Relaxed structures: Fm-3m BaO(100) on I4/mmm Sm2O2Te(102)

4 cells of BaO(100) on 1 of Sm2O2Te(102), with [011] along [010]; the film is strained by +2.3% and −4.0% in the plane and +0.7% along its normal. The learned potential PET-MAD placed the film on the substrate, for up to three pairs of terminations. DFT then relaxed up to 6 Å on each side of the interface, with the rest of the substrate held and the rest of the film rigid, and the same atoms of each slab alone.

The interface (28 Ba, 50 O, 22 Sm and 11 Te atoms), relaxed in r2SCAN+rVV10:
111
Lattice="3.9914 0 0 0 14.9798 0 0 0 50.4" pbc="T T F"
Sm 1.993 13.075 7.034
O 3.987 13.971 7.288
Te 3.976 10.525 7.385
O 0.002 6.775 7.524
Sm 1.994 7.651 8.058
Sm 0.001 4.845 8.645
Te 1.984 2.161 9.015
O 1.997 5.758 9.122
O 1.993 13.316 9.109
Sm 3.988 14.254 9.537
Sm 1.993 11.31 10.134
Te 0.014 8.514 10.68
O 3.99 12.274 10.676
O 0 4.826 10.8
Sm 1.995 5.678 11.372
Sm 3.99 2.775 11.748
O 1.996 3.7 12.298
O 1.996 11.19 12.298
Te 1.996 14.934 12.298
Sm 0 12.151 12.903
Sm 1.996 9.164 13.381
O 0 2.636 13.986
Te 0 6.381 13.986
O 0 10.126 13.986
Sm 1.996 3.598 14.592
Sm 0 0.611 15.069
O 1.996 1.573 15.675
O 1.996 9.062 15.675
Te 1.996 12.807 15.675
Sm 0 10.024 16.281
Sm 1.996 7.037 16.758
O 0 0.509 17.364
Te 0 4.254 17.364
O 0 7.999 17.364
Sm 1.996 1.471 17.97
Sm 0 13.464 18.447
O 1.996 6.936 19.053
Te 1.996 10.68 19.053
O 1.996 14.425 19.053
Sm 0 7.915 19.623
Sm 1.996 4.852 20.117
Te 3.991 2.199 20.737
O 0 5.864 20.656
O 0 13.379 20.741
Sm 1.996 14.407 21.329
Sm 0 11.372 21.884
O 1.996 12.326 22.38
O 1.996 4.924 22.467
Te 1.996 8.571 22.646
Sm 0 5.947 22.852
Te 0 0.123 23.978
Sm 1.996 3.16 24.031
O 0 11.466 24.229
O 0 4.223 24.333
Sm 1.996 12.438 24.624
Ba 0.002 9.28 25.915
O 1.996 3.219 26.358
O 1.995 11.089 26.555
Ba 3.99 5.418 26.717
O 1.994 7.204 26.804
Ba 0.001 1.561 26.982
Ba 3.991 12.908 27.301
O 1.995 14.491 27.323
Ba 1.998 7.383 29.402
O 3.989 5.343 29.475
O 3.99 1.739 29.691
Ba 1.994 3.606 29.708
Ba 1.994 10.923 29.673
O 3.991 9.21 29.771
O 3.991 12.881 29.808
Ba 1.996 14.826 29.836
Ba 3.991 1.65 32.465
O 1.995 3.523 32.465
Ba 3.991 5.395 32.465
O 1.995 7.268 32.465
Ba 3.991 9.14 32.465
O 1.995 11.012 32.465
Ba 3.991 12.885 32.465
O 1.995 14.757 32.465
O 3.991 1.65 35.242
Ba 1.995 3.523 35.242
O 3.991 5.395 35.242
Ba 1.995 7.268 35.242
O 3.991 9.14 35.242
Ba 1.995 11.012 35.242
O 3.991 12.885 35.242
Ba 1.995 14.757 35.242
Ba 3.991 1.65 38.018
O 1.995 3.523 38.018
Ba 3.991 5.395 38.018
O 1.995 7.268 38.018
Ba 3.991 9.14 38.018
O 1.995 11.012 38.018
Ba 3.991 12.885 38.018
O 1.995 14.757 38.018
Ba 1.997 3.528 40.809
Ba 1.997 7.273 40.809
Ba 1.997 11.018 40.809
Ba 1.997 14.763 40.809
O 3.985 1.657 40.873
O 3.985 5.402 40.873
O 3.985 9.147 40.873
O 3.985 12.892 40.873
O 1.991 3.517 43.407
O 1.991 7.262 43.407
O 1.991 11.007 43.407
O 1.991 14.752 43.407
Ba 3.99 1.65 43.555
Ba 3.99 5.395 43.555
Ba 3.99 9.14 43.555
Ba 3.99 12.885 43.555

The strained slab of Fm-3m BaO(100) alone (28 Ba and 28 O atoms), relaxed in r2SCAN+rVV10:
56
Lattice="3.9914 0 0 0 14.9798 0 0 0 30.24" pbc="T T F"
Ba 3.988 1.714 6.813
Ba 3.988 5.458 6.813
Ba 3.988 9.203 6.813
Ba 3.988 12.948 6.813
O 1.991 3.585 6.958
O 1.991 7.33 6.958
O 1.991 11.075 6.958
O 1.991 14.82 6.958
O 3.987 1.715 9.47
O 3.987 5.46 9.47
O 3.987 9.205 9.47
O 3.987 12.949 9.47
Ba 1.992 3.586 9.556
Ba 1.992 7.331 9.556
Ba 1.992 11.075 9.556
Ba 1.992 14.82 9.556
Ba 3.988 1.713 12.343
O 1.993 3.585 12.343
Ba 3.988 5.458 12.343
O 1.993 7.33 12.343
Ba 3.988 9.203 12.343
O 1.993 11.075 12.343
Ba 3.988 12.948 12.343
O 1.993 14.82 12.343
O 3.988 1.713 15.12
Ba 1.993 3.585 15.12
O 3.988 5.458 15.12
Ba 1.993 7.33 15.12
O 3.988 9.203 15.12
Ba 1.993 11.075 15.12
O 3.988 12.948 15.12
Ba 1.993 14.82 15.12
Ba 3.988 1.713 17.896
O 1.993 3.585 17.896
Ba 3.988 5.458 17.896
O 1.993 7.33 17.896
Ba 3.988 9.203 17.896
O 1.993 11.075 17.896
Ba 3.988 12.948 17.896
O 1.993 14.82 17.896
Ba 1.994 3.591 20.688
Ba 1.994 7.335 20.688
Ba 1.994 11.081 20.688
Ba 1.994 14.825 20.688
O 3.983 1.72 20.751
O 3.983 5.465 20.751
O 3.983 9.21 20.751
O 3.983 12.955 20.751
O 1.989 3.58 23.285
O 1.989 7.325 23.285
O 1.989 11.07 23.285
O 1.989 14.815 23.285
Ba 3.988 1.713 23.434
Ba 3.988 5.457 23.434
Ba 3.988 9.202 23.434
Ba 3.988 12.947 23.434
